Relaxed structures: P-3m1 ZrSe2(0001) on R-3c InF3(0001)

7 cells of ZrSe2(0001) on 4 of InF3(0001), with [1-540] along [1-210]; the film is strained by +1.2% and +1.2% in the plane and −0.2% along its normal. The learned potential PET-MAD placed the film on the substrate, for up to three pairs of terminations. DFT then relaxed up to 6 Å on each side of the interface, with the rest of the substrate held and the rest of the film rigid, and the same atoms of each slab alone.

The interface (96 F, 32 In, 56 Se and 28 Zr atoms), relaxed in r2SCAN+rVV10:
212
Lattice="-10.1654 0 0 5.0827 -8.8035 0 0 0 56" pbc="T T F"
F -5.033 -4.46 7.302
F -7.574 -0.059 7.302
F 2.999 -7.715 7.404
F 2.287 -5.226 7.408
F 0.457 -3.313 7.404
F -0.255 -0.824 7.408
F -0.25 -7.017 7.542
F -2.792 -2.615 7.542
F -4.335 -6.944 7.561
F -6.876 -2.542 7.561
F -1.809 -5.168 7.718
F -4.351 -0.766 7.718
In -6.12 -6.057 8.154
In -8.661 -1.655 8.154
In -2.359 -7.075 8.308
In 0.297 -5.178 8.252
In -4.901 -2.673 8.308
In -2.245 -0.776 8.252
F -6.063 -4.487 9.655
F -8.604 -0.086 9.655
F 4.204 -7.336 9.814
F -3.327 -5.939 9.843
F 1.635 -5.784 9.802
F 1.663 -2.934 9.814
F -5.868 -1.537 9.843
F -0.906 -1.382 9.802
F -1.033 -7.408 9.92
F -0.732 -4.428 9.948
F -3.574 -3.006 9.92
F -3.274 -0.027 9.948
In -2.52 -4.416 11.027
In -5.061 -0.015 11.027
In 5.068 -8.783 11.072
In 2.527 -4.381 11.072
F -1.673 -8.768 12.274
F 3.409 -8.768 12.274
F -4.215 -7.372 12.274
F 0.868 -7.372 12.274
F -1.736 -5.869 12.274
F 3.347 -5.869 12.274
F -4.215 -4.366 12.274
F 0.868 -4.366 12.274
F -6.756 -2.97 12.274
F -1.673 -2.97 12.274
F -4.277 -1.467 12.274
F 0.805 -1.467 12.274
In -2.541 -7.336 13.509
In 2.541 -7.336 13.509
In -5.083 -2.935 13.509
In 0 -2.935 13.509
F -0.868 -7.3 14.744
F 4.215 -7.3 14.744
F -3.409 -5.905 14.744
F 1.673 -5.905 14.744
F -5.888 -4.402 14.744
F -0.806 -4.402 14.744
F -3.409 -2.898 14.744
F 1.673 -2.898 14.744
F -5.951 -1.503 14.744
F -0.868 -1.503 14.744
F -8.43 0 14.744
F -3.347 0 14.744
In -5.083 -5.869 15.979
In 0 -5.869 15.979
In -7.624 -1.467 15.979
In -2.541 -1.467 15.979
F -4.277 -7.336 17.214
F 0.805 -7.336 17.214
F -6.756 -5.833 17.214
F -1.673 -5.833 17.214
F -4.215 -4.438 17.214
F 0.868 -4.438 17.214
F -6.819 -2.935 17.214
F -1.736 -2.935 17.214
F -9.297 -1.431 17.214
F -4.215 -1.431 17.214
F -6.756 -0.036 17.214
F -1.673 -0.036 17.214
In -2.541 -4.402 18.449
In 2.541 -4.402 18.449
In -5.083 0 18.449
In 0 0 18.449
F -3.409 -8.768 19.684
F 1.673 -8.768 19.684
F -0.868 -7.372 19.684
F 4.215 -7.372 19.684
F -3.347 -5.869 19.684
F 1.736 -5.869 19.684
F -5.951 -4.366 19.684
F -0.868 -4.366 19.684
F -3.409 -2.97 19.684
F 1.673 -2.97 19.684
F -5.888 -1.467 19.684
F -0.806 -1.467 19.684
In -2.569 -7.351 20.89
In 2.514 -7.355 20.889
In -0.001 -2.959 20.885
In -5.078 -2.906 21.014
F -9.171 -1.37 21.789
F -1.623 -5.805 21.881
F 1.167 -4.259 22.044
F 3.503 -8.777 22.06
F -4.245 -7.081 22.098
F -1.677 -3.031 22.128
F -3.92 -1.472 22.051
F -1.629 -8.656 22.246
F -4.071 -4.293 22.199
F 3.323 -6.092 22.343
F -6.691 -2.601 22.313
F 0.952 -7.192 22.407
In -2.452 -4.874 23.532
In -2.273 -1.395 23.491
In -8.334 -1.679 23.624
In 1.547 -5.367 23.776
In -5.391 -7.094 23.854
In -0.466 -8.243 23.961
F -0.267 -1.964 23.985
F -0.435 -4.696 24.097
F -3.96 -8.582 24.247
F -1.924 -6.83 24.279
F -4.167 -5.576 24.507
F -2.803 -3.107 24.536
F -4.026 -0.704 24.453
F 3.465 -8.502 24.577
F -8.126 -3.501 24.559
F -6.699 -1.029 24.675
F 3.313 -5.876 24.771
F 0.772 -6.908 24.933
Se -1.197 -8.236 27.304
Se -4.868 -7.005 27.303
Se -1.94 -4.491 27.302
Se -5.585 -3.235 27.276
Se 0.936 -1.967 27.296
Se -2.686 -0.696 27.334
Se 1.676 -5.718 27.39
Zr -2.683 -6.576 28.841
Zr -3.416 -2.806 28.818
Zr -7.034 -1.557 28.814
Zr 0.965 -7.835 28.901
Zr -6.306 -5.302 28.863
Zr 0.217 -4.057 28.881
Zr -0.504 -0.3 28.86
Se -3.393 -8.679 30.375
Se 3.149 -7.412 30.412
Se -0.523 -6.161 30.412
Se -4.122 -4.901 30.39
Se -7.754 -3.618 30.401
Se -1.246 -2.386 30.402
Se -4.873 -1.145 30.389
Se -1.23 -8.258 33.45
Se -4.86 -7 33.45
Se 1.675 -5.743 33.45
Se -1.956 -4.485 33.45
Se -5.586 -3.228 33.45
Se 0.949 -1.97 33.45
Se -2.682 -0.712 33.45
Zr 0.948 -7.842 34.999
Zr -2.683 -6.584 34.999
Zr -6.313 -5.326 34.999
Zr 0.222 -4.069 34.999
Zr -3.409 -2.811 34.999
Zr -7.039 -1.553 34.999
Zr -0.504 -0.296 34.999
Se -3.411 -8.68 36.547
Se 3.124 -7.423 36.547
Se -0.507 -6.165 36.547
Se -4.137 -4.907 36.547
Se -7.768 -3.65 36.547
Se -1.233 -2.392 36.547
Se -4.863 -1.135 36.547
Se -1.23 -8.258 39.633
Se -4.86 -7 39.633
Se 1.675 -5.743 39.633
Se -1.956 -4.485 39.633
Se -5.586 -3.228 39.633
Se 0.949 -1.97 39.633
Se -2.682 -0.712 39.633
Zr 0.948 -7.842 41.182
Zr -2.683 -6.584 41.182
Zr -6.313 -5.326 41.182
Zr 0.222 -4.069 41.182
Zr -3.409 -2.811 41.182
Zr -7.039 -1.553 41.182
Zr -0.504 -0.296 41.182
Se -3.411 -8.68 42.729
Se 3.124 -7.423 42.729
Se -0.507 -6.165 42.729
Se -4.137 -4.907 42.729
Se -7.768 -3.65 42.729
Se -1.233 -2.392 42.729
Se -4.863 -1.135 42.729
Se -1.232 -8.271 45.742
Se -4.863 -7.014 45.742
Se 1.672 -5.756 45.742
Se -1.958 -4.498 45.742
Se -5.589 -3.241 45.742
Se 0.946 -1.983 45.742
Se -2.684 -0.725 45.742
Zr 0.941 -7.845 47.28
Zr -2.69 -6.587 47.28
Zr -6.32 -5.329 47.28
Zr 0.215 -4.072 47.28
Zr -3.416 -2.814 47.28
Zr -7.046 -1.556 47.28
Zr -0.511 -0.299 47.28
Se -3.415 -8.69 48.822
Se 3.12 -7.432 48.822
Se -0.51 -6.174 48.822
Se -4.141 -4.917 48.822
Se -7.771 -3.659 48.822
Se -1.236 -2.401 48.822
Se -4.867 -1.144 48.822

The strained slab of P-3m1 ZrSe2(0001) alone (56 Se and 28 Zr atoms), relaxed in r2SCAN+rVV10:
84
Lattice="-10.1654 0 0 5.0827 -8.8035 0 0 0 34.56" pbc="T T F"
Se -1.341 -8.314 6.548
Se -4.972 -7.056 6.548
Se 1.563 -5.798 6.548
Se -2.067 -4.541 6.548
Se -5.698 -3.283 6.548
Se 0.837 -2.026 6.548
Se -2.793 -0.768 6.548
Zr 0.84 -7.897 8.089
Zr -2.791 -6.639 8.089
Zr -6.421 -5.382 8.089
Zr 0.114 -4.124 8.089
Zr -3.517 -2.866 8.089
Zr -7.147 -1.609 8.089
Zr -0.612 -0.351 8.089
Se -3.519 -8.733 9.626
Se 3.016 -7.475 9.626
Se -0.615 -6.217 9.626
Se -4.245 -4.96 9.626
Se -7.876 -3.702 9.626
Se -1.341 -2.444 9.626
Se -4.972 -1.187 9.626
Se -1.333 -8.32 12.64
Se -4.963 -7.062 12.64
Se 1.572 -5.805 12.64
Se -2.059 -4.547 12.64
Se -5.689 -3.289 12.64
Se 0.846 -2.032 12.64
Se -2.785 -0.774 12.64
Zr 0.845 -7.903 14.189
Zr -2.786 -6.646 14.189
Zr -6.416 -5.388 14.189
Zr 0.119 -4.13 14.189
Zr -3.512 -2.873 14.189
Zr -7.142 -1.615 14.189
Zr -0.607 -0.358 14.189
Se -3.514 -8.742 15.737
Se 3.021 -7.485 15.737
Se -0.61 -6.227 15.737
Se -4.24 -4.969 15.737
Se -7.871 -3.712 15.737
Se -1.336 -2.454 15.737
Se -4.966 -1.196 15.737
Se -1.333 -8.32 18.822
Se -4.963 -7.062 18.822
Se 1.572 -5.805 18.822
Se -2.059 -4.547 18.822
Se -5.689 -3.289 18.822
Se 0.846 -2.032 18.822
Se -2.785 -0.774 18.822
Zr 0.845 -7.903 20.371
Zr -2.786 -6.646 20.371
Zr -6.416 -5.388 20.371
Zr 0.119 -4.13 20.371
Zr -3.512 -2.873 20.371
Zr -7.142 -1.615 20.371
Zr -0.607 -0.358 20.371
Se -3.514 -8.742 21.919
Se 3.021 -7.485 21.919
Se -0.61 -6.227 21.919
Se -4.24 -4.969 21.919
Se -7.871 -3.712 21.919
Se -1.336 -2.454 21.919
Se -4.966 -1.196 21.919
Se -1.335 -8.333 24.931
Se -4.965 -7.076 24.931
Se 1.569 -5.818 24.931
Se -2.061 -4.56 24.931
Se -5.692 -3.303 24.931
Se 0.843 -2.045 24.931
Se -2.787 -0.787 24.931
Zr 0.838 -7.907 26.469
Zr -2.793 -6.649 26.469
Zr -6.423 -5.391 26.469
Zr 0.112 -4.134 26.469
Zr -3.519 -2.876 26.469
Zr -7.149 -1.618 26.469
Zr -0.614 -0.361 26.469
Se -3.518 -8.752 28.012
Se 3.017 -7.494 28.012
Se -0.613 -6.236 28.012
Se -4.244 -4.979 28.012
Se -7.874 -3.721 28.012
Se -1.339 -2.463 28.012
Se -4.97 -1.206 28.012
